Relaxed point defects in Cu6SnSi2S9 (Cc)

Each is one defect in a periodic cell, named by the atoms that it adds and removes. Nearby atoms may have rearranged, and its site needn't be the most stable one. Unless it was free, the lattice is the bulk crystal's, which may come from another functional.

S in place of one Cu atom (Cu35S55Si12Sn6, charge +1), relaxed in r2SCAN:
108
Lattice="-9.6363 5.6049 0.0381 -9.6363 -5.6049 0.0381 0.2143 0 18.261" pbc="T T T"
Sn -4.265 1.037 0.623
Sn -17.134 1.003 0.704
Sn -10.707 1.032 0.694
Cu -10.635 -2.703 0.843
Cu -13.808 -0.92 0.819
Cu -7.33 -0.914 0.804
Cu -13.86 2.918 0.838
Cu -7.436 2.915 0.816
Cu -10.595 4.691 0.804
S -10.681 -2.632 3.111
S -13.785 -0.923 3.1
S -7.355 -0.919 3.082
S -4.209 0.887 3.129
S -13.89 2.969 3.116
S -7.47 2.966 3.093
S -10.574 4.682 3.089
S -17.075 0.875 3.211
S -10.651 0.882 3.19
Si -5.33 -0.927 3.714
Si -8.555 4.664 3.738
Si -11.766 -0.932 3.758
Cu -8.38 0.985 3.845
Cu -1.952 0.984 3.816
Cu -5.269 2.829 3.831
Cu -8.482 -2.766 3.859
Cu -14.804 0.984 3.866
Cu -11.699 2.844 3.878
S -11.697 -0.859 5.996
S -5.266 -0.851 5.951
S -8.503 4.729 5.976
S -8.492 -2.894 6.129
S -14.788 0.924 6.149
S -8.371 0.907 6.132
S -1.946 0.915 6.096
S -11.691 2.708 6.145
S -5.279 2.707 6.093
Si -9.545 -4.629 6.692
Si -12.755 0.988 6.723
Si -6.332 0.988 6.684
Cu -12.686 -2.802 6.8
Cu -6.249 -2.793 6.784
Cu -15.922 -0.954 6.826
Cu -3.066 -0.95 6.819
Cu -9.495 -0.956 6.884
Cu -9.472 2.777 6.856
S -9.392 -4.662 8.889
S -12.638 0.968 8.938
S -6.179 0.968 8.894
S -6.234 -2.928 9.038
S -12.678 -2.934 9.053
S -16.133 -1.011 9.082
S -3.255 -1.023 9.079
S -9.431 2.645 9.128
S -9.702 -1.011 9.152
Sn -7.405 -0.999 9.749
Sn -13.869 -1.022 9.783
Sn -10.62 4.597 9.792
Cu -10.588 -2.952 9.852
Cu -16.914 0.906 9.947
Cu -4.068 0.898 9.909
Cu -7.304 2.686 9.921
Cu -10.525 0.914 9.99
Cu -13.79 2.697 9.955
S -10.431 -3.311 12.067
S -16.934 0.908 12.233
S -4.033 0.886 12.197
S -13.853 2.615 12.231
S -7.298 2.664 12.21
S -13.842 -0.872 12.256
S -7.326 -0.892 12.292
S -10.391 1.045 12.284
S -10.567 4.569 12.32
Si -2.004 0.809 12.809
Si -14.922 0.888 12.844
Si -8.284 0.961 12.906
Cu -8.347 -2.85 13.008
Cu -5.074 -0.991 12.964
Cu -11.733 2.752 13.041
Cu -5.102 2.77 12.966
Cu -8.297 4.606 12.969
S -10.803 -0.803 13.277
S -14.826 0.852 15.106
S -8.325 0.899 15.135
S -1.946 0.853 15.062
S -5.14 2.912 15.232
S -8.382 -2.706 15.267
S -5.043 -0.913 15.25
S -11.586 2.91 15.296
S -8.247 4.695 15.253
S -11.43 -0.794 15.365
Si -3.014 -0.964 15.832
Cu -6.14 -2.802 15.929
Cu -12.552 -2.724 15.926
Si -15.851 -0.978 15.874
Si -9.308 -0.949 15.923
Cu -9.349 2.829 15.949
Cu -9.384 -4.657 15.99
Cu -12.661 1.017 16.026
Cu -6.116 0.979 15.99
S -2.866 -0.969 18.028
S -15.708 -0.98 18.075
S -9.256 -0.968 18.098
S -9.554 -4.6 18.246
S -6.093 -2.695 18.178
S -12.488 -2.649 18.177
S -6.33 1.02 18.239
S -9.306 2.932 18.195
S -12.765 1.007 18.272

Cu in place of one S atom (Cu37S53Si12Sn6, charge +1), loosely relaxed in r2SCAN:
108
Lattice="-9.6363 5.6049 0.0381 -9.6363 -5.6049 0.0381 0.2143 0 18.261" pbc="T T T"
Sn -4.277 1.053 0.619
Cu -7.341 -0.777 0.744
Sn -17.126 1.048 0.695
Sn -10.715 1.058 0.683
Cu -10.63 -2.653 0.817
Cu -13.807 -0.871 0.821
Cu -13.842 2.931 0.846
Cu -7.449 2.936 0.793
Cu -10.575 4.725 0.824
S -7.343 -0.896 3.039
S -10.68 -2.618 3.1
S -13.775 -0.9 3.111
S -4.218 0.899 3.13
S -13.877 2.987 3.129
S -7.464 2.972 3.076
S -10.563 4.684 3.113
S -17.066 0.896 3.202
S -10.642 0.898 3.188
Si -5.327 -0.916 3.716
Si -8.531 4.68 3.743
Cu -8.478 -2.733 3.845
Si -11.755 -0.916 3.767
Cu -8.366 0.985 3.838
Cu -1.934 0.995 3.824
Cu -5.27 2.854 3.83
Cu -14.795 1.005 3.881
Cu -11.689 2.84 3.915
S -11.689 -0.881 5.999
S -5.256 -0.856 5.951
S -8.451 4.73 5.982
S -8.464 -2.901 6.113
S -8.35 0.89 6.117
S -1.914 0.877 6.108
S -5.273 2.704 6.098
S -14.771 0.906 6.163
S -11.681 2.649 6.183
Si -9.498 -4.634 6.707
Si -6.321 0.971 6.695
Cu -12.697 -2.869 6.765
Cu -6.225 -2.81 6.801
Cu -3.005 -1.002 6.833
Si -12.754 0.936 6.821
Cu -9.431 2.774 6.812
Cu -15.83 -0.969 6.925
Cu -9.485 -0.971 6.86
S -9.313 -4.692 8.905
S -6.159 0.966 8.895
S -12.598 -2.949 9.002
S -12.64 0.856 9.005
S -6.202 -2.966 9.05
S -3.25 -1.109 9.084
S -9.663 -1.044 9.117
S -9.385 2.645 9.068
S -15.911 -1.047 9.186
Sn -7.381 -1.033 9.726
Sn -10.597 4.563 9.741
Cu -10.523 -3.01 9.844
Cu -3.979 0.881 9.797
Cu -10.506 0.894 9.884
Cu -7.286 2.719 9.908
Cu -16.804 0.819 10.018
Cu -13.77 2.6 10.008
Sn -13.716 -1.169 10.236
S -4.008 0.813 12.1
S -10.602 -3.021 12.151
S -10.531 0.896 12.196
S -7.44 2.623 12.203
S -7.379 -0.884 12.268
S -16.919 0.965 12.284
S -13.834 2.627 12.282
S -10.535 4.687 12.283
Si -8.511 0.91 12.845
Si -2.009 0.865 12.829
Cu -13.946 -1.205 12.861
Cu -8.485 -2.814 12.967
Cu -11.227 -1.093 13.027
Cu -5.144 -0.987 12.971
Si -14.87 0.892 12.968
Cu -11.651 2.756 12.986
Cu -8.283 4.658 12.965
Cu -5.448 2.151 13.114
S -14.638 -2.428 15.07
S -8.363 0.904 15.079
S -1.948 0.877 15.058
S -8.405 -2.655 15.245
S -5.037 -0.841 15.241
S -14.875 1.056 15.235
S -11.468 -0.847 15.264
S -11.591 2.926 15.26
S -8.245 4.721 15.256
Si -3.001 -0.958 15.822
Cu -6.004 1.176 15.803
Si -9.426 -0.916 15.853
Si -15.852 -0.82 15.862
Cu -9.361 2.839 15.928
Cu -9.363 -4.614 15.986
Cu -12.474 -2.777 15.969
Cu -6.23 -2.631 16.01
Cu -12.647 1.012 15.984
S -9.28 -0.921 18.048
S -2.856 -0.946 18.024
S -15.707 -0.947 18.052
S -6.304 1.107 18.09
S -9.549 -4.567 18.243
S -12.511 -2.631 18.201
S -6.096 -2.612 18.238
S -12.764 1.037 18.248
S -9.317 2.963 18.182

Cu in place of one S atom (Cu37S53Si12Sn6, charge -1), loosely relaxed in r2SCAN:
108
Lattice="-9.6363 5.6049 0.0381 -9.6363 -5.6049 0.0381 0.2143 0 18.261" pbc="T T T"
Sn -4.288 1.051 0.632
Sn -17.123 1.068 0.713
Sn -10.724 1.075 0.709
Cu -10.644 -2.644 0.824
Cu -13.806 -0.869 0.823
Cu -7.382 -0.739 0.786
Cu -7.457 2.951 0.801
Cu -10.589 4.733 0.82
Cu -13.863 2.956 0.86
S -10.676 -2.621 3.106
S -13.768 -0.907 3.115
S -7.342 -0.882 3.087
S -4.211 0.895 3.142
S -13.874 2.989 3.146
S -7.46 2.979 3.078
S -10.556 4.665 3.11
S -17.054 0.889 3.219
S -10.639 0.897 3.214
Si -5.323 -0.915 3.745
Si -11.75 -0.92 3.785
Cu -1.935 0.987 3.812
Cu -5.268 2.848 3.838
Si -8.532 4.676 3.759
Cu -8.475 -2.741 3.859
Cu -14.778 1.001 3.903
Cu -8.37 1.012 3.868
Cu -11.696 2.844 3.956
S -11.678 -0.888 6
S -5.251 -0.868 5.973
S -8.439 4.715 5.986
S -8.454 -2.917 6.127
S -1.884 0.849 6.09
S -8.342 0.886 6.146
S -5.259 2.688 6.095
S -14.758 0.884 6.176
S -11.677 2.641 6.215
Si -9.494 -4.654 6.721
Cu -12.651 -2.839 6.713
Si -6.306 0.979 6.718
Cu -6.21 -2.833 6.819
Cu -9.427 2.777 6.849
Cu -9.475 -0.985 6.881
Cu -3.024 -0.992 6.856
Si -12.747 0.927 6.863
Cu -15.822 -0.988 6.953
S -9.28 -4.707 8.912
S -12.566 -3.022 8.935
S -6.167 0.972 8.917
S -12.673 0.783 9.016
S -6.179 -2.965 9.071
S -9.666 -1.058 9.137
S -3.247 -1.124 9.102
S -9.412 2.623 9.106
S -15.916 -1.051 9.198
Sn -7.38 -1.042 9.744
Sn -10.599 4.571 9.746
Cu -4.019 0.876 9.817
Cu -10.523 -3.022 9.864
Cu -10.552 0.867 9.901
Cu -7.31 2.732 9.93
Cu -13.728 2.57 10.019
Cu -16.759 0.838 10.057
Sn -13.73 -1.381 10.298
S -4 0.773 12.118
S -10.596 -3.028 12.169
S -10.541 0.894 12.218
S -7.441 2.636 12.227
S -7.391 -0.873 12.286
S -16.87 0.995 12.325
S -13.838 2.647 12.302
S -10.519 4.689 12.293
Si -8.517 0.923 12.846
Si -2.007 0.864 12.828
Cu -13.919 -1.189 12.864
Cu -8.459 -2.822 12.982
Cu -5.159 -1.012 12.978
Si -14.795 0.856 13.034
Cu -11.658 2.773 12.982
Cu -8.26 4.697 12.972
Cu -11.218 -1.095 13.053
Cu -5.41 2.185 13.074
S -14.664 -2.416 15.067
S -8.383 0.906 15.089
S -1.954 0.88 15.071
S -8.436 -2.635 15.265
S -11.493 -0.821 15.283
S -5.054 -0.822 15.257
S -14.912 1.103 15.333
S -11.6 2.937 15.266
S -8.246 4.732 15.271
Si -3.018 -0.95 15.819
Cu -6.002 1.204 15.81
Si -9.455 -0.899 15.865
Si -15.845 -0.789 15.874
Cu -9.364 2.849 15.926
Cu -9.38 -4.609 15.992
Cu -12.512 -2.762 15.954
Cu -6.279 -2.586 16.038
Cu -12.674 1.04 16.01
S -2.863 -0.939 18.027
S -15.715 -0.935 18.079
S -9.301 -0.903 18.07
S -6.315 1.116 18.104
S -12.521 -2.635 18.197
S -9.324 2.968 18.181
S -9.551 -4.557 18.256
S -6.124 -2.572 18.277
S -12.773 1.056 18.278

Cu in place of one S atom (Cu37S53Si12Sn6, charge -3), loosely relaxed in r2SCAN:
108
Lattice="-9.6363 5.6049 0.0381 -9.6363 -5.6049 0.0381 0.2143 0 18.261" pbc="T T T"
Cu -7.432 -0.614 0.581
Sn -17.094 1.125 0.642
Sn -10.755 1.094 0.664
Cu -7.438 2.944 0.745
Cu -10.816 -2.691 0.825
Cu -13.738 -0.969 0.797
Sn -4.693 0.816 0.807
Cu -13.829 3.009 0.827
Cu -10.599 4.796 0.783
S -7.208 -0.818 3.018
S -7.389 2.987 3.034
S -10.596 -2.587 3.099
S -13.735 -0.894 3.116
S -13.838 3.043 3.143
S -10.49 4.675 3.094
S -17.012 0.906 3.173
S -10.602 0.901 3.179
S -4.04 0.948 3.646
Si -8.467 4.688 3.712
Cu -8.354 -2.655 3.809
Si -11.717 -0.911 3.757
Si -5.194 -0.802 3.819
Cu -8.301 1.009 3.823
Cu -1.742 1.002 3.838
Cu -14.732 1.041 3.867
Cu -11.663 2.851 3.906
Cu -5.247 2.88 3.884
S -11.666 -0.888 5.985
S -8.401 4.717 5.968
S -8.438 -2.93 6.092
S -5.306 -0.922 6.071
S -1.84 0.844 6.134
S -8.325 0.895 6.114
S -14.76 0.888 6.156
S -11.677 2.641 6.183
S -5.289 2.727 6.186
Si -9.459 -4.664 6.72
Cu -12.652 -2.842 6.711
Si -6.296 0.974 6.728
Cu -9.447 -0.985 6.82
Cu -3.051 -0.995 6.835
Si -12.746 0.925 6.829
Cu -9.419 2.778 6.803
Cu -6.249 -2.869 6.863
Cu -15.86 -0.943 6.997
S -9.264 -4.707 8.922
S -12.571 -3.002 8.941
S -6.193 0.96 8.934
S -12.683 0.77 8.982
S -6.199 -2.989 9.107
S -9.657 -1.067 9.079
S -3.238 -1.125 9.083
S -9.417 2.625 9.062
S -15.927 -1.051 9.247
Sn -10.593 4.572 9.729
Sn -7.388 -1.054 9.754
Cu -10.561 0.859 9.831
Cu -4.03 0.878 9.775
Cu -10.52 -3.019 9.85
Cu -7.333 2.718 9.942
Cu -13.72 2.564 9.977
Cu -16.818 0.826 10.085
Sn -13.741 -1.387 10.335
S -10.613 -3.042 12.148
S -10.605 0.836 12.135
S -3.996 0.758 12.076
S -7.495 2.587 12.233
S -7.415 -0.888 12.279
S -16.912 0.991 12.342
S -13.87 2.677 12.255
S -10.523 4.668 12.26
Si -2.01 0.844 12.816
Si -8.606 0.879 12.837
Cu -13.982 -1.164 12.875
Cu -11.671 2.746 12.897
Cu -8.492 -2.816 12.986
Cu -5.182 -0.992 12.959
Si -14.822 0.898 13.006
Cu -5.428 2.159 13.02
Cu -8.278 4.663 12.977
Cu -11.254 -1.122 13.073
S -14.586 -2.271 14.905
S -1.928 0.838 15.026
S -8.512 0.866 15.026
S -4.987 -0.817 15.217
S -11.569 2.847 15.162
S -8.446 -2.628 15.259
S -11.564 -0.922 15.298
S -14.932 1.144 15.304
S -8.252 4.712 15.273
Cu -5.442 1.337 15.75
Si -2.948 -1.037 15.804
Si -9.525 -0.916 15.848
Si -15.848 -0.759 15.854
Cu -9.387 2.821 15.95
Cu -9.377 -4.613 15.981
Cu -12.607 -2.907 16.037
Cu -6.275 -2.531 16.033
Cu -12.677 1.008 16.01
S -6.578 1.238 17.677
S -2.799 -0.941 17.898
S -15.699 -0.917 18.038
S -9.409 -0.941 18.053
S -9.539 -4.509 18.248
S -12.678 -2.858 18.249
S -9.365 3.005 18.203
S -6.111 -2.482 18.27
S -12.811 1.033 18.285

Cu in place of one S atom (Cu37S53Si12Sn6, charge -2, atomic moments summing to 0.7 μB), loosely relaxed in r2SCAN:
108
Lattice="-9.6363 5.6049 0.0381 -9.6363 -5.6049 0.0381 0.2143 0 18.261" pbc="T T T"
Cu -7.376 -0.642 0.678
Sn -4.454 0.901 0.711
Sn -17.097 1.112 0.67
Sn -10.736 1.075 0.677
Cu -10.726 -2.663 0.823
Cu -13.767 -0.933 0.808
Cu -13.834 2.979 0.831
Cu -7.447 2.972 0.769
Cu -10.567 4.77 0.802
S -7.27 -0.846 3.035
S -10.637 -2.604 3.106
S -13.75 -0.901 3.111
S -13.86 3.025 3.134
S -7.431 2.995 3.05
S -10.53 4.681 3.099
S -17.025 0.902 3.19
S -10.613 0.901 3.188
S -4.148 0.938 3.406
Si -8.505 4.693 3.729
Cu -8.408 -2.694 3.823
Si -11.731 -0.911 3.765
Si -5.263 -0.855 3.783
Cu -8.321 1.012 3.84
Cu -1.87 0.999 3.835
Cu -14.743 1.026 3.877
Cu -11.68 2.849 3.916
Cu -5.271 2.885 3.878
S -11.672 -0.882 5.987
S -5.285 -0.897 6.019
S -8.417 4.723 5.971
S -8.444 -2.921 6.101
S -8.331 0.892 6.123
S -1.868 0.852 6.112
S -5.271 2.71 6.148
S -14.76 0.886 6.158
S -11.682 2.645 6.187
Si -9.479 -4.654 6.711
Cu -12.646 -2.83 6.713
Si -6.302 0.98 6.724
Cu -6.229 -2.856 6.838
Cu -9.459 -0.983 6.844
Cu -3.04 -0.992 6.834
Si -12.749 0.929 6.841
Cu -9.426 2.779 6.81
Cu -15.846 -0.961 6.978
S -9.281 -4.703 8.905
S -12.575 -3.004 8.938
S -6.19 0.966 8.925
S -12.689 0.773 8.992
S -6.199 -2.98 9.085
S -9.664 -1.065 9.098
S -3.247 -1.122 9.082
S -9.418 2.625 9.068
S -15.932 -1.048 9.226
Sn -7.389 -1.052 9.749
Sn -10.601 4.571 9.724
Cu -10.565 0.863 9.842
Cu -4.033 0.879 9.779
Cu -10.526 -3.02 9.855
Cu -7.334 2.726 9.941
Cu -13.729 2.569 9.983
Cu -16.813 0.835 10.068
Sn -13.75 -1.386 10.325
S -3.998 0.757 12.082
S -10.609 -3.038 12.154
S -10.589 0.844 12.151
S -7.486 2.593 12.233
S -7.412 -0.884 12.28
S -16.907 0.991 12.331
S -13.866 2.673 12.262
S -10.522 4.672 12.258
Si -2.009 0.845 12.806
Si -8.587 0.886 12.848
Cu -13.978 -1.174 12.875
Cu -11.67 2.749 12.901
Cu -8.485 -2.819 12.986
Cu -5.182 -0.995 12.965
Si -14.819 0.889 13.002
Cu -5.427 2.157 13.026
Cu -8.275 4.669 12.97
Cu -11.253 -1.116 13.067
S -14.605 -2.293 14.931
S -1.93 0.834 15.03
S -8.477 0.87 15.053
S -4.998 -0.817 15.231
S -11.576 2.858 15.172
S -8.445 -2.637 15.262
S -11.547 -0.908 15.296
S -14.931 1.143 15.304
S -8.252 4.71 15.268
Si -2.956 -1.028 15.792
Si -9.505 -0.915 15.847
Cu -5.475 1.323 15.803
Si -15.85 -0.753 15.852
Cu -9.38 2.819 15.936
Cu -9.376 -4.622 15.98
Cu -12.581 -2.886 15.99
Cu -6.28 -2.539 16.029
Cu -12.681 1.008 15.994
S -2.781 -0.981 17.921
S -6.431 1.21 17.863
S -15.703 -0.915 18.044
S -9.35 -0.926 18.054
S -9.532 -4.527 18.248
S -12.596 -2.762 18.217
S -9.34 2.981 18.186
S -6.105 -2.508 18.266
S -12.791 1.031 18.269

Cu in place of one Si atom (Cu37S54Si11Sn6, charge -3), loosely relaxed in r2SCAN:
108
Lattice="-9.6363 5.6049 0.0381 -9.6363 -5.6049 0.0381 0.2143 0 18.261" pbc="T T T"
Sn -10.701 1.003 0.705
Sn -4.348 1 0.667
Cu -13.776 -0.931 0.827
Cu -7.38 -0.915 0.768
Sn -17.117 0.97 0.777
Cu -7.451 2.912 0.76
Cu -10.581 4.709 0.822
Cu -10.657 -2.713 0.851
Cu -13.869 2.915 0.854
S -7.331 -0.887 3.046
S -7.427 2.967 3.018
S -10.65 -2.632 3.121
S -13.764 -0.914 3.118
S -13.893 2.986 3.132
S -10.526 4.689 3.099
S -10.633 0.885 3.206
S -4.164 0.878 3.158
S -17.09 0.91 3.257
Si -5.329 -0.903 3.744
Si -11.741 -0.948 3.782
Cu -5.26 2.811 3.833
Si -8.507 4.629 3.836
Cu -8.43 -2.712 3.939
Cu -14.823 0.989 3.876
Cu -8.332 1.011 3.854
Cu -1.929 0.986 3.893
Cu -11.681 2.861 3.875
S -8.434 4.692 5.931
S -11.687 -0.876 6.002
S -5.275 -0.833 5.95
S -8.382 -2.812 6.131
S -8.366 0.929 6.13
S -2.047 0.893 6.094
S -11.699 2.731 6.144
S -5.285 2.73 6.104
S -14.77 0.93 6.163
Si -12.734 0.993 6.705
Si -6.334 1.006 6.662
Cu -9.535 -4.619 6.75
Cu -12.687 -2.863 6.788
Cu -6.254 -2.781 6.797
Cu -9.451 -0.995 6.841
Cu -15.935 -0.94 6.829
Cu -3.076 -0.927 6.831
Cu -9.46 2.828 6.777
S -12.595 0.953 8.918
S -6.167 0.966 8.881
S -9.365 -4.57 9.027
S -12.606 -2.932 9.035
S -6.166 -2.96 9.062
S -16.093 -1.008 9.108
S -9.686 -1.009 9.116
S -3.195 -1.042 9.106
S -9.442 2.697 9.05
Sn -7.398 -1.044 9.682
Sn -10.519 4.722 9.748
Sn -13.822 -1.041 9.764
Cu -10.484 0.926 9.919
Cu -4.024 0.904 9.866
Cu -7.342 2.692 9.889
Cu -10.551 -2.919 9.996
Cu -16.933 0.898 9.973
Cu -13.721 2.679 9.975
S -10.461 0.925 12.222
S -4.027 0.919 12.185
S -7.368 2.636 12.198
S -10.597 -2.954 12.292
S -13.757 -0.864 12.339
S -7.324 -0.873 12.257
S -16.87 0.923 12.272
S -13.786 2.631 12.266
S -10.552 4.723 12.349
Si -8.432 0.922 12.835
Si -14.856 0.927 12.912
Si -2.008 0.918 12.856
Cu -5.164 2.765 12.941
Cu -8.371 -2.823 12.974
Cu -11.506 -0.952 13.001
Cu -5.065 -0.973 12.955
Cu -11.591 2.763 13.006
Cu -8.278 4.627 12.972
S -1.964 0.85 15.107
S -8.386 0.851 15.085
S -5.04 -0.932 15.245
S -14.798 0.853 15.162
S -5.157 2.895 15.215
S -8.38 -2.706 15.251
S -11.467 -0.911 15.289
S -11.594 2.889 15.28
S -8.242 4.679 15.265
Si -3.009 -0.992 15.84
Cu -6.158 -2.804 15.944
Si -15.843 -0.994 15.878
Si -9.432 -0.985 15.853
Cu -6.171 0.955 15.91
Cu -9.359 2.798 15.938
Cu -9.371 -4.654 15.987
Cu -12.579 -2.8 15.964
Cu -12.593 0.958 16.025
S -2.872 -0.974 18.027
S -15.685 -0.995 18.056
S -9.295 -0.993 18.051
S -9.529 -4.593 18.242
S -12.529 -2.716 18.214
S -6.108 -2.71 18.193
S -6.386 1.003 18.151
S -9.34 2.925 18.185
S -12.759 1.008 18.282

Cu in place of one Si atom (Cu37S54Si11Sn6, charge -2, atomic moments summing to 0.9 μB), loosely relaxed in r2SCAN:
108
Lattice="-9.6363 5.6049 0.0381 -9.6363 -5.6049 0.0381 0.2143 0 18.261" pbc="T T T"
Sn -4.314 0.999 0.642
Sn -10.697 1.005 0.698
Cu -10.653 -2.71 0.848
Cu -13.779 -0.927 0.83
Cu -7.377 -0.917 0.768
Sn -17.126 0.982 0.756
Cu -13.865 2.909 0.85
Cu -7.441 2.909 0.762
Cu -10.575 4.699 0.825
S -7.326 -0.896 3.049
S -7.426 2.961 3.024
S -10.656 -2.637 3.121
S -13.762 -0.92 3.121
S -4.182 0.879 3.133
S -13.887 2.974 3.128
S -10.536 4.687 3.103
S -17.081 0.894 3.237
S -10.624 0.884 3.202
Si -5.32 -0.916 3.722
Si -11.738 -0.941 3.773
Cu -5.262 2.815 3.837
Si -8.513 4.625 3.813
Cu -8.444 -2.712 3.921
Cu -14.82 0.982 3.874
Cu -8.325 1.005 3.852
Cu -1.963 0.984 3.89
Cu -11.678 2.854 3.876
S -8.437 4.641 5.927
S -11.69 -0.863 6.004
S -5.262 -0.838 5.952
S -8.426 -2.81 6.115
S -8.351 0.923 6.129
S -1.988 0.932 6.1
S -11.711 2.723 6.144
S -5.262 2.722 6.108
S -14.787 0.929 6.161
Si -12.751 0.992 6.718
Si -6.327 1.004 6.686
Cu -9.469 -4.665 6.755
Cu -12.686 -2.855 6.797
Cu -6.28 -2.761 6.788
Cu -15.936 -0.96 6.828
Cu -9.459 -0.98 6.838
Cu -3.069 -0.893 6.788
Cu -9.485 2.795 6.787
S -12.601 0.963 8.928
S -6.162 0.975 8.898
S -9.375 -4.581 9.062
S -12.62 -2.915 9.06
S -6.18 -2.933 9.054
S -16.097 -1.007 9.11
S -9.69 -1.011 9.118
S -3.191 -1.026 9.081
S -9.445 2.69 9.057
Sn -7.405 -1.02 9.71
Sn -13.831 -1.023 9.774
Sn -10.531 4.695 9.768
Cu -10.484 0.922 9.928
Cu -4.024 0.905 9.879
Cu -7.348 2.695 9.9
Cu -10.561 -2.914 10.003
Cu -16.917 0.912 9.968
Cu -13.724 2.694 9.967
S -10.462 0.923 12.227
S -4.032 0.918 12.191
S -7.366 2.636 12.205
S -10.595 -2.953 12.296
S -13.757 -0.868 12.323
S -7.326 -0.874 12.259
S -16.872 0.921 12.267
S -13.785 2.633 12.257
S -10.553 4.726 12.333
Si -8.435 0.926 12.844
Si -14.857 0.93 12.906
Si -2.011 0.923 12.854
Cu -8.369 -2.825 12.974
Cu -11.509 -0.953 13.003
Cu -5.067 -0.976 12.957
Cu -11.591 2.766 13.002
Cu -5.164 2.767 12.951
Cu -8.281 4.627 12.971
S -1.963 0.847 15.102
S -8.386 0.851 15.091
S -5.042 -0.93 15.246
S -14.795 0.851 15.152
S -5.158 2.897 15.225
S -8.377 -2.708 15.251
S -11.469 -0.91 15.291
S -11.593 2.89 15.275
S -8.246 4.683 15.264
Si -3.01 -0.993 15.833
Cu -6.154 -2.805 15.94
Si -15.848 -0.99 15.877
Si -9.433 -0.989 15.851
Cu -6.172 0.954 15.92
Cu -9.36 2.801 15.936
Cu -9.373 -4.652 15.986
Cu -12.577 -2.8 15.961
Cu -12.593 0.961 16.022
S -2.867 -0.979 18.03
S -15.692 -0.985 18.066
S -9.29 -0.988 18.053
S -9.539 -4.598 18.243
S -12.523 -2.704 18.214
S -6.102 -2.709 18.191
S -6.359 0.999 18.172
S -9.328 2.922 18.186
S -12.757 1.004 18.28

Cu in place of one Sn atom (Cu37S54Si12Sn5, charge -3, atomic moments summing to 1.6 μB), loosely relaxed in r2SCAN:
108
Lattice="-9.6363 5.6049 0.0381 -9.6363 -5.6049 0.0381 0.2143 0 18.261" pbc="T T T"
S -9.6 -4.591 0.058
Sn -10.717 1.013 0.621
Sn -4.298 1.026 0.604
Cu -7.316 -1.012 0.716
Cu -13.878 -0.895 0.711
Cu -17.095 0.933 0.731
Cu -10.618 -2.78 0.788
Cu -13.967 2.941 0.825
Cu -7.428 2.942 0.788
Cu -10.59 4.796 0.788
S -13.759 -0.896 3.046
S -10.669 -2.633 3.099
S -7.341 -0.923 3.059
S -17.061 0.857 3.079
S -4.205 0.88 3.12
S -13.886 2.974 3.117
S -7.478 2.975 3.083
S -10.542 4.686 3.111
S -10.636 0.88 3.15
Si -11.752 -0.928 3.709
Si -5.328 -0.924 3.699
Cu -5.267 2.865 3.743
Si -8.483 4.754 3.686
Cu -8.435 -2.824 3.791
Cu -14.855 0.973 3.819
Cu -8.356 0.986 3.82
Cu -1.934 0.984 3.815
Cu -11.681 2.847 3.857
S -5.253 -0.825 5.928
S -11.68 -0.835 5.959
S -5.228 2.766 6.009
S -8.476 4.763 5.973
S -8.476 -2.893 6.076
S -14.759 0.914 6.115
S -8.329 0.941 6.103
S -1.922 0.929 6.11
S -11.674 2.713 6.136
Si -9.51 -4.612 6.697
Cu -6.24 -2.791 6.728
Si -12.739 0.991 6.715
Si -6.281 1.056 6.651
Cu -12.661 -2.776 6.816
Cu -9.45 -0.945 6.813
Cu -3.056 -0.947 6.827
Cu -9.429 2.813 6.816
Cu -15.901 -0.939 6.868
S -6.118 1.029 8.777
S -9.383 -4.624 8.911
S -12.582 0.973 8.925
S -6.206 -2.947 8.969
S -12.62 -2.915 9.074
S -16.091 -1.025 9.136
S -9.646 -1.042 9.052
S -3.241 -1.032 9.094
S -9.415 2.66 9.073
Sn -13.816 -0.999 9.795
Sn -10.593 4.598 9.774
Sn -7.338 -0.979 9.877
Cu -16.891 0.928 9.95
Cu -10.425 0.857 9.94
Cu -4.048 0.913 9.882
Cu -7.318 2.651 9.936
Cu -10.525 -2.903 9.955
Cu -13.803 2.675 9.96
S -10.58 -2.987 12.243
S -10.424 0.911 12.25
S -4.032 0.904 12.191
S -7.363 2.586 12.235
S -13.751 -0.885 12.32
S -16.881 0.909 12.251
S -13.797 2.625 12.253
S -10.529 4.715 12.305
S -7.339 -0.926 12.614
Si -14.866 0.92 12.933
Si -2.016 0.912 12.858
Cu -11.479 -0.981 12.995
Cu -5.037 -0.974 13.025
Si -8.409 0.883 12.977
Cu -11.584 2.754 13.001
Cu -5.164 2.762 12.979
Cu -8.245 4.595 12.986
Cu -8.421 -2.908 13.064
S -14.807 0.853 15.148
S -1.928 0.852 15.099
S -8.42 0.897 15.214
S -5.156 2.902 15.244
S -8.392 -2.743 15.331
S -11.454 -0.92 15.289
S -5.024 -0.915 15.308
S -11.578 2.905 15.277
S -8.238 4.689 15.264
Si -9.421 -1.008 15.896
Si -2.995 -0.981 15.851
Cu -12.578 -2.803 15.974
Cu -6.16 -2.795 16.018
Si -15.858 -0.999 15.987
Cu -12.595 0.959 16.003
Cu -6.164 0.975 15.999
Cu -9.371 2.856 16.021
Cu -9.387 -4.685 16.103
S -9.278 -1.003 18.093
S -2.852 -0.98 18.057
S -15.783 -0.896 18.103
S -6.18 -2.862 18.231
S -12.504 -2.663 18.232
S -12.789 1.046 18.26
S -6.365 1.001 18.257
S -9.33 2.97 18.267
